Relaxed surfaces of MgCd3S4 (P-43m)

Miller indices refer to the conventional cell with roughly a = 5.9 Å. A slab's termination, or an adsorbate's site, needn't be the most stable one. Unless it was free, the lattice is the bulk crystal's, which may come from another functional.

A (110) slab (15 Cd, 5 Mg and 20 S atoms), relaxed in r2SCAN+rVV10 with the first 16 atoms held:
40
Lattice="5.7939 0 0 0 8.1937 0 0 0 32.8705" pbc="T T F"
Mg 0 0 13.39
S 4.384 1.994 13.39
Cd 0 4.097 13.39
S 4.384 6.2 13.39
S 1.41 0 15.384
Cd 2.897 2.048 15.438
Cd 2.897 6.145 15.438
S 1.41 4.097 15.493
Cd 0 0 17.487
S 4.384 2.103 17.487
Mg 0 4.097 17.487
S 4.384 6.091 17.487
Cd 2.897 2.048 19.535
S 1.41 4.097 19.481
Cd 2.897 6.145 19.535
S 1.41 0 19.59
S 1.346 0 7.034
S 1.231 4.097 7.164
Cd 2.497 2.067 7.683
Cd 2.497 6.127 7.683
Cd 0.016 0 9.168
Mg 5.759 4.097 9.225
S 4.371 2.088 9.314
S 4.371 6.105 9.314
S 1.383 4.097 11.26
S 1.369 0 11.36
Cd 2.874 2.041 11.373
Cd 2.874 6.153 11.373
Mg 5.774 0 21.558
S 4.346 1.994 21.619
Cd 5.767 4.097 21.551
S 4.346 6.2 21.619
S 1.399 0 23.555
Cd 2.895 2.047 23.742
S 1.392 4.097 23.664
Cd 2.895 6.147 23.742
Cd 5.376 0 25.267
Mg 5.43 4.097 25.3
S 4.261 2.105 25.852
S 4.261 6.089 25.852
